Relaxed surfaces of BaPt2S3 (P41212)

Miller indices refer to the conventional cell with roughly a = 6.8 Å, c = 12.3 Å. A slab's termination, or an adsorbate's site, needn't be the most stable one. Unless it was free, the lattice is the bulk crystal's, which may come from another functional.

A (101) slab (16 Ba, 32 Pt and 48 S atoms), relaxed in r2SCAN with the first 40 atoms held:
96
Lattice="13.628 0 0 0 14.1403 0 0 0 27.7413" pbc="T T F"
S 5.151 4.37 11.851
S 11.965 4.37 11.851
Pt 5.111 9.519 12.029
Pt 11.925 9.519 12.029
Pt 1.704 2.41 12.105
Pt 8.518 2.41 12.105
Pt 0.043 5.966 12.067
Pt 3.45 5.963 12.067
Pt 6.857 5.966 12.067
Pt 10.264 5.963 12.067
Pt 3.364 13.034 12.066
Pt 6.771 13.035 12.068
Pt 10.178 13.034 12.066
Pt 13.585 13.035 12.068
S 1.744 7.559 12.284
S 8.558 7.559 12.284
S 1.665 0.233 12.848
S 8.479 0.233 12.848
S 5.149 7.34 12.779
S 11.963 7.34 12.779
S 5.07 14.071 13.298
S 11.884 14.071 13.298
Ba 1.206 10.275 13.871
Ba 8.02 10.275 13.871
S 4.532 10.014 14.248
S 11.346 10.014 14.248
S 2.282 2.905 14.319
S 9.096 2.905 14.319
Ba 5.608 2.726 14.742
Ba 12.422 2.726 14.742
Pt 5.11 7.879 15.016
Pt 11.924 7.879 15.016
Pt 1.703 0.766 15.089
Pt 8.517 0.766 15.089
Ba 2.201 5.919 15.363
Ba 9.015 5.919 15.363
S 5.689 5.741 15.786
S 12.503 5.741 15.786
S 1.125 12.772 15.857
S 7.939 12.772 15.857
S 11.972 13.417 8.099
S 2.626 6.24 8.201
S 9.085 6.407 8.207
S 4.448 13.4 8.183
Ba 1.4 13.607 8.607
Ba 5.72 6.075 9.05
Ba 12.132 5.982 9.129
Pt 4.976 11.423 9.125
Pt 12.092 11.415 9.105
Pt 1.774 4.399 9.206
Pt 8.679 4.368 9.174
Ba 2.34 8.99 9.635
Ba 9.117 9.213 9.616
S 8.214 2.116 9.738
S 12.432 9.094 9.716
S 5.646 9.169 9.703
S 0.957 2.237 9.82
Ba 11.335 1.38 10.329
Ba 5.224 1.339 10.392
S 8.476 11.934 10.929
S 1.674 11.801 11.018
S 5.06 11.692 11.324
S 11.896 11.688 11.312
S 1.751 4.588 11.416
S 8.563 4.588 11.399
Ba 4.631 12.519 16.463
Ba 11.55 12.481 16.508
S 1.595 8.795 16.634
S 8.406 8.697 16.663
S 1.759 1.311 17.324
S 8.576 1.316 17.331
S 4.999 8.401 17.26
S 11.854 8.382 17.266
S 5.188 1.185 17.654
S 11.971 1.196 17.653
Pt 0.065 2.733 17.938
Pt 3.475 2.733 17.902
Pt 10.295 2.755 17.916
Pt 5.108 6.156 17.941
Pt 11.955 6.157 17.932
Pt 3.286 9.781 17.926
Pt 6.705 9.787 17.948
Pt 13.529 9.787 17.93
Pt 6.875 2.742 17.953
Pt 10.109 9.706 17.987
Pt 1.655 13.196 17.997
Pt 8.496 13.186 17.994
S 1.775 4.287 18.093
S 8.582 4.352 18.134
S 5.156 4.07 18.709
S 11.983 4.078 18.705
S 1.603 11.102 18.761
S 8.433 11.087 18.788
S 5.006 10.804 19.14
S 11.807 10.741 19.175
Ba 7.998 7.148 19.253

A (103) slab (12 Ba, 24 Pt and 36 S atoms), relaxed in r2SCAN with the first 28 atoms held:
72
Lattice="6.814 0 0 0 23.9038 0 0 0 26.3499" pbc="T T F"
S 5.07 14.792 11.227
Pt 5.111 5.655 11.386
Pt 1.704 17.536 11.432
S 1.663 8.399 11.591
S 5.072 7.912 11.83
S 1.742 19.798 11.871
S 5.151 19.361 12.191
Ba 2.201 0.871 12.476
S 5.689 0.505 12.753
S 1.125 12.388 12.795
Ba 4.613 11.973 12.991
Pt 5.11 2.743 13.154
Pt 3.364 8.682 13.174
Pt 6.771 8.682 13.176
Pt 1.703 14.621 13.196
Pt 0.043 20.635 13.176
Pt 3.45 20.633 13.174
Ba 1.206 5.391 13.359
S 4.532 4.975 13.555
S 2.282 16.858 13.597
Ba 5.608 16.492 13.874
S 1.744 21.907 14.159
S 1.665 9.451 14.52
S 5.149 21.47 14.479
S 5.07 8.965 14.759
Pt 5.111 23.732 14.918
Pt 1.704 11.708 14.964
S 1.663 2.571 15.123
S 1.725 2.173 8.053
S 5.07 13.816 8.247
S 1.659 14.049 8.16
S 5.132 1.422 8.599
S 5.657 6.477 9.216
S 1.05 18.184 9.236
Pt 1.682 0.293 9.284
Ba 2.403 6.242 9.268
Pt 0.047 2.561 9.618
Pt 3.446 2.701 9.554
Pt 6.766 14.485 9.641
Ba 4.67 17.407 9.581
Pt 3.359 14.437 9.653
Pt 1.738 20.352 9.709
Pt 5.08 8.744 9.8
Ba 1.191 11.312 9.87
S 4.643 10.929 9.952
S 2.629 22.391 10.037
Ba 5.83 22.547 10.264
S 1.73 3.736 10.804
S 5.147 3.387 10.933
S 1.659 15.262 10.996
S 5.066 2.102 15.354
S 1.74 13.976 15.417
S 5.137 13.628 15.546
Ba 2.423 18.721 16.086
S 6.036 18.877 16.313
S 1.236 6.435 16.398
Ba 4.598 6.052 16.48
Pt 1.673 8.62 16.55
Pt 5.145 20.916 16.641
Pt 3.359 2.879 16.709
Pt 6.766 2.927 16.697
Pt 3.454 14.803 16.732
Pt 0.039 14.662 16.796
Ba 1.263 23.861 16.768
S 2.25 10.887 17.134
Ba 5.81 11.121 17.082
Pt 5.089 17.071 17.066
S 4.457 23.083 17.114
S 1.725 15.941 17.751
S 1.663 3.547 18.103
S 5.066 3.314 18.19
S 5.132 15.191 18.297

A (103) slab (12 Ba, 24 Pt and 36 S atoms), relaxed in r2SCAN with the first 28 atoms held:
72
Lattice="6.814 0 0 0 23.9038 0 0 0 26.3499" pbc="T T F"
S 5.07 14.792 11.227
Pt 5.111 5.655 11.386
Pt 1.704 17.536 11.432
S 1.663 8.399 11.591
S 5.072 7.912 11.83
S 1.742 19.798 11.871
S 5.151 19.361 12.191
Ba 2.201 0.871 12.476
S 5.689 0.505 12.753
S 1.125 12.388 12.795
Ba 4.613 11.973 12.991
Pt 5.11 2.743 13.154
Pt 3.364 8.682 13.174
Pt 6.771 8.682 13.176
Pt 1.703 14.621 13.196
Pt 0.043 20.635 13.176
Pt 3.45 20.633 13.174
Ba 1.206 5.391 13.359
S 4.532 4.975 13.555
S 2.282 16.858 13.597
Ba 5.608 16.492 13.874
S 1.744 21.907 14.159
S 1.665 9.451 14.52
S 5.149 21.47 14.479
S 5.07 8.965 14.759
Pt 5.111 23.732 14.918
Pt 1.704 11.708 14.964
S 1.663 2.571 15.123
S 1.726 2.179 8.05
S 1.659 13.986 8.163
S 5.072 13.724 8.287
S 5.131 1.435 8.587
S 5.658 6.467 9.214
S 1.038 18.186 9.24
Pt 1.685 0.296 9.281
Ba 2.399 6.226 9.265
Pt 0.045 2.567 9.615
Pt 3.445 2.703 9.555
Pt 6.765 14.454 9.646
Ba 4.653 17.409 9.607
Pt 3.361 14.408 9.656
Pt 1.734 20.354 9.711
Pt 5.082 8.732 9.792
Ba 1.184 11.283 9.872
S 4.629 10.915 9.956
S 2.632 22.392 10.034
Ba 5.828 22.563 10.251
S 1.729 3.731 10.811
S 5.147 3.386 10.935
S 1.66 15.263 10.987
S 5.067 2.101 15.363
S 1.74 13.977 15.415
S 5.136 13.632 15.539
Ba 2.421 18.705 16.098
S 6.039 18.876 16.316
S 1.222 6.449 16.394
Ba 4.591 6.081 16.478
Pt 1.675 8.631 16.558
Pt 5.141 20.914 16.639
Pt 3.358 2.91 16.704
Pt 6.768 2.955 16.694
Pt 3.452 14.796 16.735
Ba 1.246 23.858 16.743
Pt 0.038 14.661 16.795
S 2.251 10.896 17.136
Ba 5.806 11.137 17.085
Pt 5.092 17.067 17.069
S 4.445 23.081 17.11
S 1.724 15.929 17.763
S 1.665 3.64 18.063
S 5.066 3.377 18.187
S 5.133 15.184 18.3

A (101) slab (8 Ba, 16 Pt and 24 S atoms), relaxed in r2SCAN with the first 22 atoms held:
48
Lattice="6.814 0 0 0 14.1403 0 0 0 27.1683" pbc="T T F"
S 5.072 11.696 11.287
S 1.742 4.589 11.355
S 5.151 4.37 11.851
Pt 5.111 9.519 12.029
Pt 1.704 2.41 12.105
Pt 0.043 5.966 12.067
Pt 3.45 5.963 12.067
Pt 3.364 13.034 12.066
Pt 6.771 13.035 12.068
S 1.744 7.559 12.284
S 1.665 0.233 12.848
S 5.149 7.34 12.779
S 5.07 14.071 13.298
Ba 1.206 10.275 13.871
S 4.532 10.014 14.248
S 2.282 2.905 14.319
Ba 5.608 2.726 14.742
Pt 5.11 7.879 15.016
Pt 1.703 0.766 15.089
Ba 2.201 5.919 15.363
S 5.689 5.741 15.786
S 1.125 12.772 15.857
S 2.527 6.222 8.208
S 4.575 13.438 8.173
Ba 1.124 13.433 8.521
Pt 5.091 11.364 9.019
Pt 1.821 4.245 9.107
Ba 5.624 5.985 9.087
Ba 2.417 8.964 9.661
S 5.685 9.124 9.702
S 1.113 2.059 9.791
Ba 4.565 1.507 10.486
S 1.679 11.813 10.993
Ba 4.705 12.441 16.523
S 1.611 8.806 16.666
S 1.76 1.276 17.328
S 5.033 8.386 17.256
S 5.172 1.171 17.677
Pt 0.062 2.713 17.915
Pt 3.475 2.716 17.88
Pt 5.118 6.155 17.911
Pt 6.727 9.77 17.943
Pt 3.309 9.747 17.951
Pt 1.669 13.163 17.999
S 1.77 4.249 18.058
S 5.16 4.067 18.672
S 1.623 11.081 18.795
S 5.02 10.71 19.178

A (102) slab (12 Ba, 24 Pt and 36 S atoms), relaxed in r2SCAN with the first 26 atoms held:
72
Lattice="6.814 0 0 0 18.4184 0 0 0 29.4811" pbc="T T F"
S 5.07 11.219 12.413
S 5.151 15.888 12.484
Pt 0.043 17.327 13.206
Pt 3.45 17.325 13.205
S 1.744 0.345 13.927
S 1.663 5.014 13.997
Pt 5.111 2.282 14.322
S 5.072 4.582 14.325
S 2.282 13.701 14.343
S 5.149 18.396 14.325
S 1.125 9.16 14.414
Pt 1.703 11.428 14.379
Ba 4.613 8.79 14.686
Ba 5.608 13.395 14.686
Pt 3.364 5.595 15.496
Pt 6.771 5.596 15.498
Ba 1.206 2.4 16.309
Ba 2.201 16.214 16.309
S 4.532 2.031 16.581
Pt 5.11 18.181 16.615
S 1.665 6.609 16.669
Pt 1.704 8.909 16.673
S 1.742 11.213 16.669
S 5.689 15.908 16.651
S 5.07 6.177 16.997
S 5.151 10.846 17.068
S 5.309 2.502 8.005
Pt 3.596 3.86 8.828
Pt 0.178 3.86 8.897
S 1.893 5.257 9.367
S 1.661 9.868 9.52
S 2.263 0.483 9.574
S 5.271 5.012 9.741
S 5.079 9.591 9.717
Pt 5.155 7.343 9.771
S 1.248 14.428 9.8
Ba 5.525 0.165 10.039
Pt 1.744 16.749 9.974
Ba 4.768 13.543 10.351
Pt 3.358 10.552 10.931
Pt 6.775 10.582 10.922
Ba 1.319 7.409 11.627
Ba 2.166 2.755 11.713
Pt 5.17 4.802 12.015
S 4.669 7.056 11.957
S 5.681 2.517 12.078
S 1.667 11.65 12.069
Pt 1.727 13.985 12.069
S 1.741 16.257 12.118
Pt 0.04 12.279 17.809
Pt 3.449 12.281 17.805
S 1.613 18.375 18.491
S 1.735 13.725 18.557
S 1.11 4.102 18.848
Pt 1.376 6.357 18.934
S 5.149 13.351 18.888
Pt 5.101 15.617 18.92
S 5.018 17.945 18.909
S 2.072 8.644 19.005
Ba 5.542 8.435 19.276
Ba 4.67 3.827 19.386
Pt 3.309 0.644 20.004
Pt 6.722 0.614 20.021
Ba 1.34 16.196 20.641
Ba 1.982 11.291 20.671
Pt 1.081 3.856 21.036
Pt 5.175 12.842 21.024
S 0.35 6.093 21.057
S 1.602 1.662 21.202
S 4.597 15.137 21.189
S 5.017 1.356 21.407
S 5.738 10.692 21.438

A (201) slab (16 Ba, 32 Pt and 48 S atoms), relaxed in r2SCAN with the first 40 atoms held:
96
Lattice="6.814 0 0 0 25.7001 0 0 0 29.4341" pbc="T T F"
S 1.744 20.563 12.206
Ba 2.201 7.737 12.297
Ba 5.608 4.487 12.434
Pt 0.043 18.963 12.365
Pt 3.45 18.961 12.365
S 5.151 17.361 12.525
S 5.689 7.662 12.75
S 5.149 20.465 12.739
S 1.663 10.791 13.052
Ba 1.206 23.574 13.118
Pt 1.703 2.661 13.227
Pt 1.704 15.513 13.228
S 4.532 23.407 13.546
S 5.072 10.602 13.56
Pt 3.364 12.084 14.007
Pt 6.771 12.086 14.009
S 1.125 0.764 14.47
S 1.665 13.568 14.456
Pt 5.111 8.657 14.788
Pt 5.11 21.509 14.789
Ba 4.613 0.597 14.898
S 5.07 13.379 14.964
S 1.742 3.705 15.277
S 2.282 16.509 15.266
S 1.744 6.809 15.491
Ba 2.201 19.684 15.582
Pt 0.043 5.21 15.651
Pt 3.45 5.207 15.651
Ba 5.608 16.433 15.719
S 5.151 3.608 15.81
S 5.149 6.712 16.024
S 5.689 19.608 16.035
S 1.663 22.738 16.337
Ba 1.206 9.82 16.403
Pt 1.704 1.76 16.513
Pt 1.703 14.608 16.512
S 4.532 9.653 16.831
S 5.072 22.549 16.845
Pt 3.364 24.031 17.292
Pt 6.771 24.033 17.294
S 6.222 20.641 7.88
S 0.997 2.301 8.047
Ba 4.666 2.455 8.591
S 2.693 18.18 8.642
S 1.75 5.555 8.694
Pt 5.494 22.426 8.944
S 1.756 8.585 9.056
S 4.176 12.991 9.123
Ba 2.278 21.318 9.102
Pt 0.063 7.046 9.159
Pt 3.458 7.043 9.195
Pt 4.81 10.888 9.305
Ba 5.752 18.048 9.302
S 5.164 5.501 9.355
S 5.161 8.604 9.44
Pt 1.655 3.558 9.828
Ba 1.336 11.642 9.915
S 1.694 24.426 9.943
Pt 1.905 16.584 10.01
S 5.099 24.302 10.202
Pt 3.387 0.097 10.698
Pt 6.789 0.089 10.711
S 1.061 14.645 11.112
S 1.672 1.608 11.162
Pt 5.176 9.514 11.479
Pt 5.07 22.489 11.509
S 5.094 1.444 11.593
Ba 4.613 14.274 11.833
S 2.282 4.527 11.929
S 1.753 17.465 12.035
S 1.149 12.748 17.738
S 1.663 25.48 17.693
Pt 5.079 7.716 18.123
Pt 5.053 20.612 18.145
S 5.077 25.39 18.115
Ba 4.651 12.547 18.273
S 2.323 2.826 18.567
S 1.721 15.665 18.563
S 1.711 18.733 18.63
Ba 5.679 2.802 18.724
Ba 2.115 6.14 18.709
Pt 3.433 17.205 18.819
Pt 6.812 17.199 18.807
S 5.114 15.662 18.95
S 5.727 5.726 19.216
S 5.122 18.674 19.377
Ba 1.224 21.69 19.415
S 1.536 9.113 19.484
Pt 1.707 0.932 19.599
Pt 1.617 13.633 19.744
S 4.333 21.827 19.951
S 4.95 8.714 20.197
Pt 3.255 10.303 20.448
Pt 6.632 10.303 20.461
S 1.543 11.793 20.994
S 4.946 11.508 21.376

A (201) slab (16 Ba, 32 Pt and 48 S atoms), relaxed in r2SCAN with the first 40 atoms held:
96
Lattice="6.814 0 0 0 25.7001 0 0 0 29.4341" pbc="T T F"
S 1.744 20.563 12.206
Ba 2.201 7.737 12.297
Ba 5.608 4.487 12.434
Pt 0.043 18.963 12.365
Pt 3.45 18.961 12.365
S 5.151 17.361 12.525
S 5.689 7.662 12.75
S 5.149 20.465 12.739
S 1.663 10.791 13.052
Ba 1.206 23.574 13.118
Pt 1.703 2.661 13.227
Pt 1.704 15.513 13.228
S 4.532 23.407 13.546
S 5.072 10.602 13.56
Pt 3.364 12.084 14.007
Pt 6.771 12.086 14.009
S 1.125 0.764 14.47
S 1.665 13.568 14.456
Pt 5.111 8.657 14.788
Pt 5.11 21.509 14.789
Ba 4.613 0.597 14.898
S 5.07 13.379 14.964
S 1.742 3.705 15.277
S 2.282 16.509 15.266
S 1.744 6.809 15.491
Ba 2.201 19.684 15.582
Pt 0.043 5.21 15.651
Pt 3.45 5.207 15.651
Ba 5.608 16.433 15.719
S 5.151 3.608 15.81
S 5.149 6.712 16.024
S 5.689 19.608 16.035
S 1.663 22.738 16.337
Ba 1.206 9.82 16.403
Pt 1.704 1.76 16.513
Pt 1.703 14.608 16.512
S 4.532 9.653 16.831
S 5.072 22.549 16.845
Pt 3.364 24.031 17.292
Pt 6.771 24.033 17.294
S 6.221 20.646 7.874
S 0.946 2.394 8.028
Ba 4.631 2.471 8.578
S 1.742 5.544 8.646
S 2.689 18.182 8.645
Pt 5.488 22.424 8.947
S 1.742 8.577 9.043
Pt 0.052 7.045 9.147
S 4.16 12.986 9.121
Ba 2.273 21.321 9.1
Pt 3.442 7.043 9.186
Pt 4.812 10.89 9.309
Ba 5.749 18.056 9.302
S 5.151 5.509 9.357
S 5.151 8.603 9.442
Pt 1.65 3.57 9.857
Ba 1.328 11.647 9.923
S 1.686 24.421 9.949
Pt 1.899 16.586 10.011
S 5.092 24.305 10.204
Pt 3.378 0.098 10.695
Pt 6.783 0.089 10.711
S 1.047 14.648 11.113
S 1.665 1.609 11.158
Pt 5.168 9.514 11.48
Pt 5.067 22.489 11.509
S 5.088 1.449 11.582
Ba 4.607 14.277 11.831
S 2.289 4.531 11.936
S 1.754 17.465 12.035
S 1.148 12.75 17.74
S 1.664 25.481 17.703
Pt 5.084 7.719 18.123
Pt 5.055 20.609 18.134
S 5.077 25.403 18.098
Ba 4.652 12.547 18.275
S 2.318 2.845 18.559
S 1.719 15.669 18.562
S 1.708 18.736 18.632
Ba 5.68 2.799 18.729
Ba 2.119 6.135 18.704
Pt 3.431 17.21 18.825
Pt 6.809 17.203 18.815
S 5.111 15.668 18.96
S 5.733 5.73 19.211
S 5.121 18.682 19.395
Ba 1.217 21.704 19.414
S 1.543 9.115 19.494
Pt 1.716 0.948 19.601
Pt 1.622 13.638 19.744
S 4.33 21.805 19.955
S 4.958 8.718 20.196
Pt 3.262 10.307 20.448
Pt 6.64 10.308 20.458
S 1.551 11.8 20.996
S 4.953 11.503 21.384
